Relaxed structures: Fm-3m Al(100) on Fd-3m Bi2Ir2O7(100)

13 cells of Al(100) on 2 of Bi2Ir2O7(100), with [05-1] along [001]; the film is strained by +1.6% and +1.6% in the plane and −1.6% along its normal. The learned potential PET-MAD placed the film on the substrate, for up to three pairs of terminations. DFT then relaxed up to 6 Å on each side of the interface, with the rest of the substrate held and the rest of the film rigid, and the same atoms of each slab alone.

The interface (Al78Bi20Ir20O70), relaxed in r2SCAN+rVV10:
188
Lattice="7.2885 7.2885 0 -7.2885 7.2885 0 0 0 38.4" pbc="T T F"
Bi -3.648 8.682 6.996
Bi 3.641 8.682 6.996
Ir -0.004 5.726 7.272
Ir -0.004 13.014 7.272
O 0 3.889 7.648
O -3.644 10.671 7.597
O 3.645 10.671 7.597
O 0 11.178 7.648
O -5.648 5.985 8.047
O -1.651 5.989 8.041
O 1.641 5.985 8.047
O 5.637 5.989 8.041
O -5.628 8.809 8.088
O -1.665 8.807 8.088
O 1.661 8.809 8.088
O 5.624 8.807 8.088
O -3.645 7.418 8.741
O 3.643 7.418 8.741
Bi -1.866 3.544 9.076
Bi 1.86 3.547 9.078
Bi -1.866 10.833 9.076
Bi 1.86 10.836 9.078
Ir -5.446 7.337 9.451
Ir -1.842 7.336 9.451
Ir 1.842 7.337 9.451
Ir 5.447 7.336 9.451
O 0 7.279 10.217
O -0.001 14.568 10.217
O 0 3.601 10.457
O 0.001 10.89 10.457
O -5.166 5.849 10.731
O 2.123 5.849 10.731
O -2.12 5.851 10.731
O 5.168 5.851 10.731
O -5.156 8.832 10.689
O -2.131 8.833 10.689
O 2.132 8.832 10.689
O 5.158 8.833 10.689
O -3.646 3.658 11.148
O 3.643 3.658 11.148
Bi 0 1.895 11.93
Bi 0.002 5.453 11.85
Bi 0 9.183 11.93
Bi 0.002 12.741 11.85
Ir -3.642 5.463 11.956
Ir 3.647 5.463 11.956
Ir -3.643 9.145 11.96
Ir 3.645 9.145 11.96
O -3.644 7.288 12.777
O 3.644 7.288 12.777
O 0 0 13.23
O -2.143 2.143 13.23
O 2.143 2.143 13.23
O -5.146 5.146 13.23
O -2.143 5.146 13.23
O 2.143 5.146 13.23
O 5.146 5.146 13.23
O 0 7.289 13.23
O -2.143 9.431 13.23
O 2.143 9.431 13.23
O 0 3.644 13.683
O 0 10.933 13.683
Ir -1.787 3.657 14.536
Ir 1.826 3.651 14.458
Bi 1.877 7.234 14.466
Bi -5.42 7.303 14.453
Ir 1.839 10.936 14.509
Ir -1.825 10.955 14.453
Bi -1.8 7.193 14.55
Bi 5.505 7.392 14.622
O 3.645 3.699 15.247
O -3.644 3.706 15.414
O 1.629 2.1 15.687
O 1.556 5.183 15.708
O -1.579 9.411 15.707
O -1.376 2.154 15.796
O -1.466 5.16 15.843
O 1.541 12.403 15.829
O -1.579 12.491 15.771
O 1.536 9.476 15.909
O -3.648 7.299 16.128
O -7.198 7.27 16.155
O 0.054 7.302 16.177
O 3.562 7.287 16.365
Bi -3.597 9.326 16.947
Ir 0.185 1.803 16.989
Ir 0.148 5.501 17.04
Ir -0.127 9.087 17.026
Ir -0.035 12.753 17.033
Bi -3.858 5.314 17.068
Bi 3.684 5.297 17.202
Bi 3.101 9.097 17.444
O 0.203 3.638 17.841
O -0.268 10.909 17.806
O -1.742 8.587 18.137
O -5.449 8.563 18.195
O 1.713 5.825 18.317
O 5.649 5.936 18.268
O 1.548 12.879 18.308
O -1.249 1.51 18.395
O 1.252 8.678 18.436
Bi -1.613 3.575 19.02
O -0.883 5.943 18.951
Al 5.728 7.347 19.312
Al -1.586 7.521 19.498
Al 0.798 6.101 19.786
Ir -6.372 6.849 19.762
Al -4.739 8.661 19.807
O 4.135 7.622 19.924
Bi -0.902 10.99 19.921
O -3.338 7.357 20.041
O -4.179 10.235 20.225
O -3.999 4.346 20.552
Ir 0.596 8.481 20.661
Al -4.28 6.121 21.02
Al 2.884 7.488 21.1
Al 1.838 10.567 21.184
Al 2.588 4.205 21.314
Al 0.295 1.043 21.618
Al -0.144 3.879 21.616
Al 0.413 12.871 21.685
Al -2.859 3.502 21.761
Al -1.386 9.056 21.961
Al 0.753 8.083 23.133
Al 3.646 6.091 23.321
Al 3.322 8.973 23.421
Al -1.273 2.142 23.522
Al 1.563 2.647 23.467
Al -5.317 7.173 23.5
Al -3.037 10.6 23.452
Al -0.286 11.122 23.529
Al -1.819 5.029 23.553
Al 0.953 5.399 23.556
Al 6.42 6.71 23.636
Al -2.673 7.606 23.569
Al 2.531 11.743 23.572
Al -1.326 9.382 25.427
Al 1.477 9.951 25.414
Al -3.005 3.286 25.515
Al -0.189 3.815 25.514
Al 2.592 4.403 25.524
Al -0.736 6.659 25.467
Al 2.076 7.193 25.462
Al 4.807 7.759 25.524
Al -4.133 8.905 25.52
Al -1.931 12.215 25.491
Al 0.884 12.809 25.538
Al 0.362 1.032 25.55
Al -3.584 6.058 25.576
Al -1.33 2.148 27.456
Al 1.473 2.709 27.456
Al -1.891 4.952 27.456
Al 0.913 5.513 27.456
Al 3.716 6.073 27.456
Al 6.519 6.634 27.456
Al -5.255 7.194 27.456
Al -2.451 7.755 27.456
Al 0.352 8.316 27.456
Al 3.155 8.876 27.456
Al -3.012 10.558 27.456
Al -0.209 11.119 27.456
Al 2.595 11.68 27.456
Al 0.35 1.026 29.444
Al -3.014 3.269 29.444
Al -0.211 3.829 29.444
Al 2.593 4.39 29.444
Al -3.575 6.072 29.444
Al -0.771 6.633 29.444
Al 2.032 7.194 29.444
Al 4.835 7.754 29.444
Al -4.135 8.875 29.444
Al -1.332 9.436 29.444
Al 1.471 9.997 29.444
Al -1.893 12.239 29.444
Al 0.911 12.8 29.444
Al -1.332 2.146 31.447
Al 1.471 2.707 31.447
Al -1.893 4.949 31.447
Al 0.91 5.51 31.447
Al 3.714 6.071 31.447
Al 6.517 6.631 31.447
Al -5.257 7.192 31.447
Al -2.454 7.753 31.447
Al 0.35 8.313 31.447
Al 3.153 8.874 31.447
Al -3.014 10.556 31.447
Al -0.211 11.117 31.447
Al 2.592 11.677 31.447

The strained slab of Fm-3m Al(100) alone (Al78), relaxed in r2SCAN+rVV10:
78
Lattice="7.2885 7.2885 0 -7.2885 7.2885 0 0 0 23.04" pbc="T T F"
Al 0.402 1.067 6.583
Al -2.962 3.309 6.583
Al -0.158 3.87 6.583
Al 2.645 4.431 6.583
Al -3.522 6.113 6.583
Al -0.719 6.673 6.583
Al 2.084 7.234 6.583
Al 4.888 7.795 6.583
Al -4.083 8.916 6.583
Al -1.28 9.477 6.583
Al 1.524 10.037 6.583
Al -1.84 12.28 6.583
Al 0.963 12.841 6.583
Al -1.279 2.188 8.575
Al 1.524 2.749 8.575
Al -1.84 4.992 8.575
Al 0.963 5.552 8.575
Al 3.767 6.113 8.575
Al 6.57 6.674 8.575
Al -5.204 7.234 8.575
Al -2.401 7.795 8.575
Al 0.403 8.356 8.575
Al 3.206 8.916 8.575
Al -2.961 10.598 8.575
Al -0.158 11.159 8.575
Al 2.645 11.72 8.575
Al 0.403 1.068 10.556
Al -2.961 3.31 10.556
Al -0.158 3.871 10.556
Al 2.646 4.431 10.556
Al -3.522 6.114 10.556
Al -0.718 6.674 10.556
Al 2.085 7.235 10.556
Al 4.888 7.795 10.556
Al -4.082 8.917 10.556
Al -1.279 9.477 10.556
Al 1.524 10.038 10.556
Al -1.839 12.281 10.556
Al 0.964 12.841 10.556
Al -1.279 2.189 12.517
Al 1.525 2.75 12.517
Al -1.839 4.993 12.517
Al 0.964 5.553 12.517
Al 3.767 6.114 12.517
Al 6.571 6.675 12.517
Al -5.203 7.235 12.517
Al -2.4 7.796 12.517
Al 0.403 8.357 12.517
Al 3.207 8.917 12.517
Al -2.961 10.599 12.517
Al -0.157 11.16 12.517
Al 2.646 11.721 12.517
Al 0.402 1.067 14.504
Al -2.962 3.31 14.504
Al -0.159 3.87 14.504
Al 2.644 4.431 14.504
Al -3.523 6.113 14.504
Al -0.72 6.674 14.504
Al 2.084 7.234 14.504
Al 4.887 7.795 14.504
Al -4.084 8.916 14.504
Al -1.28 9.477 14.504
Al 1.523 10.038 14.504
Al -1.841 12.28 14.504
Al 0.962 12.841 14.504
Al -1.281 2.187 16.508
Al 1.523 2.748 16.508
Al -1.841 4.99 16.508
Al 0.962 5.551 16.508
Al 3.765 6.112 16.508
Al 6.569 6.672 16.508
Al -5.205 7.233 16.508
Al -2.402 7.793 16.508
Al 0.401 8.354 16.508
Al 3.205 8.915 16.508
Al -2.963 10.597 16.508
Al -0.159 11.158 16.508
Al 2.644 11.718 16.508
